Relaxed structures from a DFT study of the reaction Al(C2H5)3* → Al(C2H5)2* + C2H5* on Al/Ni-terminated NiAl(110) precovered with 6.4 CO per nm²

They can include metastable forms and reference structures, such as a clean host or a free molecule. Learned potentials proposed many of the starting structures, and made any amorphous part.

A slab (Al32C6Ni32O6), relaxed in rev-vdW-DF2 with the first 32 atoms held:
76
Lattice="9.9787 0 0 -3.3262 9.408 0 0 0 25" pbc="T T F"
Ni 0 0 6
Al 2.495 0 6
Ni 4.989 0 6
Al 7.484 0 6
Al -0.832 2.352 6
Ni 1.663 2.352 6
Al 4.158 2.352 6
Ni 6.652 2.352 6
Ni -1.663 4.704 6
Al 0.832 4.704 6
Ni 3.326 4.704 6
Al 5.821 4.704 6
Al -2.495 7.056 6
Ni 0 7.056 6
Al 2.495 7.056 6
Ni 4.989 7.056 6
Al 0.832 1.176 8.037
Ni 3.326 1.176 8.037
Al 5.821 1.176 8.037
Ni 8.316 1.176 8.037
Ni 0 3.528 8.037
Al 2.495 3.528 8.037
Ni 4.989 3.528 8.037
Al 7.484 3.528 8.037
Al -0.832 5.88 8.037
Ni 1.663 5.88 8.037
Al 4.158 5.88 8.037
Ni 6.653 5.88 8.037
Ni -1.663 8.232 8.037
Al 0.832 8.232 8.037
Ni 3.326 8.232 8.037
Al 5.821 8.232 8.037
Ni 5.014 0.001 10.022
Ni 6.667 2.322 10.046
Ni 1.647 2.384 10.046
Al 4.157 2.352 10.009
Ni 3.301 4.704 10.021
Ni 0 0.008 10.078
Al -0.832 2.353 10.082
Al 0.823 4.716 10.092
Al 5.828 4.713 10.059
Ni 8.314 4.697 10.077
Ni 0.005 7.062 10.098
Al 2.493 7.056 10.085
Ni 4.982 7.05 10.098
Al 7.483 7.057 10.093
Al -0.84 9.401 10.059
Al 4.165 9.397 10.092
Ni 3.352 1.226 11.942
Ni 4.96 3.481 11.942
Al 0.874 1.202 12.068
Al 5.786 1.185 12.128
Al 2.527 3.522 12.128
Al 7.438 3.505 12.069
Al 4.126 5.802 12.069
Al -0.878 5.889 12.071
Al 5.862 8.225 12.071
Al 0.859 8.312 12.068
Ni 8.32 1.17 12.185
Ni -0.008 3.538 12.185
Ni 6.604 5.835 12.232
Ni 1.595 5.935 12.193
Ni 3.389 8.18 12.192
Ni -1.62 8.281 12.231
C 1.398 6.092 13.947
C 3.583 8.025 13.946
C 8.242 1.208 13.953
C 0.071 3.498 13.953
C 6.524 5.762 13.996
C -1.544 8.357 13.995
O 8.187 1.235 15.106
O 0.127 3.471 15.106
O 6.47 5.704 15.148
O 1.27 6.205 15.09
O 3.708 7.914 15.089
O -1.492 8.417 15.147
